Relaxed structures: C2/m Ni3Sn4(100) on Pnma Sb2S3(101)

3 cells of Ni3Sn4(100) on 1 of Sb2S3(101), with [010] along [010]; the film is strained by +2.7% and −5.0% in the plane and +1.3% along its normal. The learned potential PET-MAD placed the film on the substrate, for up to three pairs of terminations. DFT then relaxed up to 6 Å on each side of the interface, with the rest of the substrate held and the rest of the film rigid, and the same atoms of each slab alone.

The interface (18 Ni, 36 S, 24 Sb and 24 Sn atoms), relaxed in r2SCAN+rVV10:
102
Lattice="3.8389 0 0 0 16.0262 0 0 0 50.4" pbc="T T F"
S 2.878 14.323 7.392
S 0.963 11.507 8.711
Sb 0.959 13.998 8.969
S 0.954 8.05 9.109
Sb 2.872 6.458 9.462
Sb 2.887 10.725 10.403
S 0.957 4.126 10.48
Sb 2.879 2.115 10.962
S 2.88 12.975 11.362
S 0.958 0.448 11.747
S 2.874 6.793 11.922
S 0.963 10.221 12.488
Sb 0.95 5.087 12.742
S 2.881 3.066 13.219
Sb 0.956 12.537 13.321
Sb 0.96 0.814 14.258
S 2.879 15.173 14.397
Sb 2.879 9.296 14.717
S 2.879 11.801 15.043
S 2.879 6.206 15.37
S 0.96 9.19 16.387
S 0.96 3.594 16.714
Sb 0.96 6.1 17.04
S 0.96 0.222 17.36
Sb 2.879 14.581 17.499
Sb 2.879 2.832 18.423
S 0.96 12.333 18.506
Sb 2.879 10.304 18.975
S 2.879 5.137 19.307
S 0.96 8.61 19.771
S 2.879 14.956 19.998
S 0.96 2.402 20.461
Sb 0.96 13.263 20.794
Sb 0.96 4.708 21.346
S 2.879 11.233 21.263
Sb 0.96 8.985 22.27
S 2.879 7.317 22.409
Sb 2.879 1.44 22.729
S 2.879 3.946 23.055
S 2.879 14.377 23.381
S 0.96 1.334 24.399
S 0.96 11.765 24.725
Sb 0.96 14.271 25.051
S 0.96 8.393 25.371
Sb 2.879 6.726 25.51
Sb 2.934 10.956 26.394
S 0.971 4.446 26.771
S 2.88 13.327 27.227
Sb 2.896 2.48 27.598
S 2.878 7.286 28.009
S 0.941 10.594 28.311
S 0.977 0.972 28.556
Sb 0.971 5.662 28.924
Sb 0.762 13.058 29.229
S 2.875 3.762 29.8
Sb 2.963 9.505 30.349
S 2.982 14.973 30.518
S 2.854 11.955 30.858
Sb 0.919 1.098 31.175
S 1.066 6.739 31.737
Ni 2.91 2.777 31.792
Ni 2.987 7.824 32.233
Ni 2.967 13.591 32.25
Sn 1.023 4.303 32.882
Sn 1.057 9.484 32.928
Sn 1.051 14.949 33.092
Sn 2.954 1.441 34.047
Sn 2.97 12.033 34.163
Sn 2.954 6.612 34.367
Ni 2.954 4.018 34.6
Ni 2.973 9.27 34.687
Ni 2.963 14.704 34.804
Ni 1.042 0.296 35.398
Ni 1.049 10.848 35.396
Ni 1.037 5.447 35.582
Sn 1.035 2.845 36.006
Sn 1.046 8.195 36.088
Sn 1.044 13.504 36.063
Sn 2.965 10.531 37.179
Sn 2.961 15.907 37.17
Sn 2.958 5.151 37.281
Ni 1.042 1.32 38.062
Ni 1.042 6.662 38.062
Ni 1.042 12.004 38.062
Sn 2.961 2.761 38.944
Sn 2.961 8.103 38.944
Sn 2.961 13.445 38.944
Sn 1.042 5.2 40.121
Sn 1.042 10.542 40.121
Sn 1.042 15.884 40.121
Ni 1.041 2.426 40.635
Ni 1.041 7.768 40.635
Ni 1.041 13.11 40.635
Ni 2.961 4.014 41.298
Ni 2.961 9.356 41.298
Ni 2.961 14.698 41.298
Sn 2.961 1.256 42.166
Sn 2.961 6.598 42.166
Sn 2.961 11.94 42.166
Sn 1.041 3.555 43.082
Sn 1.041 8.897 43.082
Sn 1.041 14.239 43.082

The strained slab of C2/m Ni3Sn4(100) alone (18 Ni and 24 Sn atoms), relaxed in r2SCAN+rVV10:
42
Lattice="3.8389 0 0 0 16.0262 0 0 0 24" pbc="T T F"
Ni 2.95 3.16 6.637
Ni 2.95 8.501 6.637
Ni 2.95 13.844 6.637
Sn 1.031 4.549 7.25
Sn 1.031 9.89 7.25
Sn 1.031 15.233 7.25
Sn 2.95 1.416 8.318
Sn 2.95 6.758 8.319
Sn 2.95 12.099 8.317
Ni 2.95 4.054 9.109
Ni 2.95 9.396 9.108
Ni 2.95 14.738 9.109
Ni 1.031 0.282 9.691
Ni 1.031 5.624 9.691
Ni 1.031 10.966 9.69
Sn 1.031 2.858 10.296
Sn 1.031 8.2 10.296
Sn 1.031 13.541 10.296
Sn 2.95 5.261 11.455
Sn 2.95 10.603 11.454
Sn 2.95 15.945 11.454
Ni 1.031 1.371 12.318
Ni 1.031 6.713 12.318
Ni 1.031 12.055 12.318
Sn 2.951 2.812 13.2
Sn 2.951 8.154 13.2
Sn 2.951 13.496 13.2
Sn 1.031 5.251 14.376
Sn 1.031 10.593 14.376
Sn 1.031 15.935 14.376
Ni 1.031 2.477 14.891
Ni 1.031 7.819 14.891
Ni 1.031 13.162 14.891
Ni 2.95 4.065 15.553
Ni 2.95 9.407 15.553
Ni 2.95 14.749 15.553
Sn 2.95 1.307 16.422
Sn 2.95 6.649 16.422
Sn 2.95 11.991 16.422
Sn 1.03 3.607 17.337
Sn 1.03 8.949 17.337
Sn 1.03 14.291 17.337

The interface (18 Ni, 36 S, 24 Sb and 24 Sn atoms), relaxed in r2SCAN+rVV10:
102
Lattice="3.8389 0 0 0 16.0262 0 0 0 50.4" pbc="T T F"
S 2.878 14.323 7.066
S 0.963 11.507 8.385
Sb 0.959 13.998 8.643
S 0.954 8.05 8.784
Sb 2.872 6.458 9.136
Sb 2.887 10.725 10.077
S 0.957 4.126 10.154
Sb 2.879 2.115 10.637
S 2.88 12.975 11.037
S 0.958 0.448 11.421
S 2.874 6.793 11.597
S 0.963 10.221 12.162
Sb 0.95 5.087 12.416
S 2.881 3.066 12.893
Sb 0.956 12.537 12.995
Sb 0.96 0.814 13.932
S 2.879 15.173 14.071
Sb 2.879 9.296 14.391
S 2.879 11.801 14.717
S 2.879 6.206 15.044
S 0.96 9.19 16.061
S 0.96 3.594 16.388
Sb 0.96 6.1 16.714
S 0.96 0.222 17.034
Sb 2.879 14.581 17.173
Sb 2.879 2.832 18.097
S 0.96 12.333 18.18
Sb 2.879 10.304 18.649
S 2.879 5.137 18.982
S 0.96 8.61 19.445
S 2.879 14.956 19.672
S 0.96 2.402 20.135
Sb 0.96 13.263 20.468
S 2.879 11.233 20.937
Sb 0.96 4.708 21.02
Sb 0.96 8.985 21.944
S 2.879 7.317 22.083
Sb 2.879 1.44 22.403
S 2.879 3.946 22.729
S 2.879 14.377 23.056
S 0.96 1.334 24.073
S 0.96 11.765 24.4
Sb 0.96 14.271 24.725
S 0.96 8.393 25.046
Sb 2.879 6.726 25.185
S 0.96 4.332 26.25
Sb 2.879 11.013 26.159
Sb 2.883 2.316 26.764
S 2.879 13.384 26.907
S 0.96 0.649 27.69
S 2.878 7.047 27.71
S 0.96 10.725 28.099
Sb 0.958 5.361 28.481
Sb 0.959 13.034 28.927
S 2.879 3.323 29.043
Sb 0.958 1.277 30.161
S 2.879 12.055 30.483
Sb 0.961 8.111 30.628
S 2.879 15.622 30.729
S 0.961 10.018 32.275
Sn 2.881 6.965 32.379
Sn 2.881 2.423 32.678
Sn 2.881 13.14 32.715
Ni 2.881 15.732 32.962
Ni 2.881 10.383 33.448
Ni 2.881 4.776 33.542
Ni 0.961 8.485 33.85
Ni 0.961 14.159 34.095
Ni 0.961 3.31 34.253
Sn 0.961 0.725 34.416
Sn 0.961 5.969 34.625
Sn 0.961 11.603 34.632
Sn 2.881 9.01 35.636
Sn 2.881 14.449 35.789
Sn 2.881 3.634 35.913
Ni 0.961 7.602 36.57
Ni 0.961 2.156 36.654
Ni 0.961 12.973 36.668
Sn 2.881 0.751 37.508
Sn 2.881 6.144 37.48
Sn 2.881 11.439 37.493
Sn 0.962 3.754 38.66
Sn 0.962 9.096 38.66
Sn 0.962 14.438 38.66
Ni 0.961 1.102 39.223
Ni 0.961 6.444 39.223
Ni 0.961 11.786 39.223
Ni 2.882 4.903 39.971
Ni 2.882 10.245 39.971
Ni 2.882 15.587 39.971
Sn 2.88 2.239 40.544
Sn 2.88 7.581 40.544
Sn 2.88 12.923 40.544
Sn 0.962 5.316 41.787
Sn 0.962 10.658 41.787
Sn 0.962 16 41.787
Ni 2.879 3.784 42.415
Ni 2.879 9.126 42.415
Ni 2.879 14.468 42.415
Sn 0.96 2.481 43.376
Sn 0.96 7.823 43.376
Sn 0.96 13.165 43.376

The strained slab of C2/m Ni3Sn4(100) alone (18 Ni and 24 Sn atoms), relaxed in r2SCAN+rVV10:
42
Lattice="3.8389 0 0 0 16.0262 0 0 0 24" pbc="T T F"
Sn 2.882 2.356 6.636
Sn 2.882 7.699 6.637
Sn 2.882 13.04 6.637
Ni 2.882 4.917 7.45
Ni 2.882 10.261 7.449
Ni 2.882 15.602 7.449
Ni 0.962 3.416 8.11
Ni 0.962 8.759 8.111
Ni 0.962 14.101 8.111
Sn 0.962 0.809 8.495
Sn 0.963 6.151 8.495
Sn 0.962 11.493 8.496
Sn 2.882 3.689 9.797
Sn 2.882 9.031 9.797
Sn 2.882 14.373 9.796
Ni 0.963 2.223 10.65
Ni 0.963 7.565 10.65
Ni 0.963 12.907 10.65
Sn 2.882 0.755 11.471
Sn 2.882 6.097 11.471
Sn 2.882 11.439 11.471
Sn 0.963 3.737 12.661
Sn 0.963 9.079 12.661
Sn 0.963 14.421 12.661
Ni 0.963 1.085 13.224
Ni 0.963 6.427 13.224
Ni 0.963 11.769 13.224
Ni 2.884 4.885 13.972
Ni 2.884 10.227 13.972
Ni 2.884 15.569 13.972
Sn 2.882 2.221 14.545
Sn 2.882 7.563 14.545
Sn 2.882 12.905 14.545
Sn 0.964 5.298 15.788
Sn 0.964 10.64 15.788
Sn 0.964 15.982 15.788
Ni 2.881 3.766 16.416
Ni 2.881 9.108 16.416
Ni 2.881 14.45 16.416
Sn 0.962 2.463 17.377
Sn 0.962 7.806 17.377
Sn 0.962 13.148 17.377

The interface (18 Ni, 36 S, 24 Sb and 24 Sn atoms), relaxed in r2SCAN+rVV10:
102
Lattice="3.8389 0 0 0 16.0262 0 0 0 50.4" pbc="T T F"
S 2.878 14.323 6.832
S 0.963 11.507 8.152
Sb 0.959 13.998 8.409
S 0.954 8.05 8.55
Sb 2.872 6.458 8.902
Sb 2.887 10.725 9.843
S 0.957 4.126 9.92
Sb 2.879 2.115 10.403
S 2.88 12.975 10.803
S 0.958 0.448 11.187
S 2.874 6.793 11.363
S 0.963 10.221 11.928
Sb 0.95 5.087 12.182
S 2.881 3.066 12.66
Sb 0.956 12.537 12.762
Sb 0.96 0.814 13.698
S 2.879 15.173 13.837
Sb 2.879 9.296 14.158
S 2.879 11.801 14.483
S 2.879 6.206 14.81
S 0.96 9.19 15.827
S 0.96 3.594 16.154
Sb 0.96 6.1 16.48
S 0.96 0.222 16.8
Sb 2.879 14.581 16.939
Sb 2.879 2.832 17.863
S 0.96 12.333 17.946
Sb 2.879 10.304 18.415
S 2.879 5.137 18.748
S 0.96 8.61 19.211
S 2.879 14.956 19.438
S 0.96 2.402 19.901
Sb 0.96 13.263 20.234
S 2.879 11.233 20.703
Sb 0.96 4.708 20.786
Sb 0.96 8.985 21.71
S 2.879 7.317 21.849
Sb 2.879 1.44 22.169
S 2.879 3.946 22.495
S 2.879 14.377 22.822
S 0.96 1.334 23.839
S 0.96 11.765 24.166
Sb 0.96 14.271 24.492
S 0.96 8.393 24.812
Sb 2.879 6.726 24.951
Sb 2.881 10.918 25.842
S 0.96 4.474 26.03
Sb 2.88 2.385 26.549
S 2.877 13.256 26.768
S 0.96 0.716 27.317
S 2.879 7.085 27.465
S 0.958 10.545 27.851
Sb 0.959 5.38 28.3
Sb 0.958 12.906 28.673
S 2.879 3.371 28.813
Sb 0.96 0.926 29.925
S 2.878 15.232 29.89
Sb 2.873 9.415 30.091
S 2.876 11.922 30.398
S 0.953 9.245 31.785
Sn 2.869 1.368 32.641
Sn 2.869 6.534 32.57
Sn 2.87 12.045 33.014
Ni 0.951 10.508 33.594
Ni 0.95 0.012 33.659
Ni 0.95 5.261 33.682
Sn 2.869 3.729 34.381
Sn 2.87 8.891 34.43
Sn 2.869 14.56 34.357
Sn 0.949 1.427 35.633
Sn 0.95 6.694 35.645
Sn 0.95 11.988 35.663
Ni 0.949 4.041 36.133
Ni 0.95 9.363 36.12
Ni 0.95 14.705 36.094
Ni 2.869 13.189 36.912
Ni 2.869 2.52 37.004
Ni 2.869 7.832 37.014
Sn 2.869 5.164 37.49
Sn 2.869 10.488 37.503
Sn 2.869 15.858 37.466
Sn 0.95 2.806 38.701
Sn 0.95 8.148 38.701
Sn 0.95 13.49 38.701
Ni 2.869 1.345 39.517
Ni 2.869 6.687 39.517
Ni 2.869 12.029 39.517
Sn 0.951 5.224 40.366
Sn 0.951 10.566 40.366
Sn 0.951 15.908 40.366
Sn 2.871 2.717 41.681
Sn 2.871 8.059 41.681
Sn 2.871 13.401 41.681
Ni 2.869 0.117 42.045
Ni 2.869 5.459 42.045
Ni 2.869 10.801 42.045
Ni 0.951 3.955 42.705
Ni 0.951 9.297 42.705
Ni 0.951 14.639 42.705
Sn 0.951 1.18 43.55
Sn 0.951 6.522 43.55
Sn 0.951 11.864 43.55

The strained slab of C2/m Ni3Sn4(100) alone (18 Ni and 24 Sn atoms), relaxed in r2SCAN+rVV10:
42
Lattice="3.8389 0 0 0 16.0262 0 0 0 24" pbc="T T F"
Sn 2.867 1.166 6.594
Sn 2.867 6.508 6.594
Sn 2.867 11.85 6.594
Ni 0.948 5.168 7.543
Ni 0.948 10.51 7.543
Ni 0.948 15.852 7.543
Sn 2.868 3.611 8.22
Sn 2.868 8.953 8.22
Sn 2.868 14.295 8.22
Sn 0.949 1.324 9.464
Sn 0.949 6.666 9.464
Sn 0.949 12.008 9.464
Ni 0.949 3.976 9.971
Ni 0.949 9.318 9.971
Ni 0.949 14.66 9.971
Ni 2.868 2.466 10.81
Ni 2.868 7.809 10.81
Ni 2.868 13.15 10.81
Sn 2.868 5.134 11.308
Sn 2.868 10.476 11.308
Sn 2.868 15.818 11.308
Sn 0.949 2.781 12.528
Sn 0.949 8.123 12.528
Sn 0.949 13.465 12.528
Ni 2.869 1.32 13.345
Ni 2.869 6.662 13.345
Ni 2.869 12.004 13.345
Sn 0.95 5.199 14.193
Sn 0.95 10.541 14.193
Sn 0.95 15.883 14.193
Sn 2.87 2.692 15.508
Sn 2.87 8.034 15.508
Sn 2.87 13.376 15.508
Ni 2.868 0.092 15.872
Ni 2.868 5.434 15.872
Ni 2.868 10.776 15.872
Ni 0.951 3.93 16.532
Ni 0.951 9.272 16.532
Ni 0.951 14.614 16.532
Sn 0.95 1.155 17.377
Sn 0.95 6.497 17.377
Sn 0.95 11.839 17.377
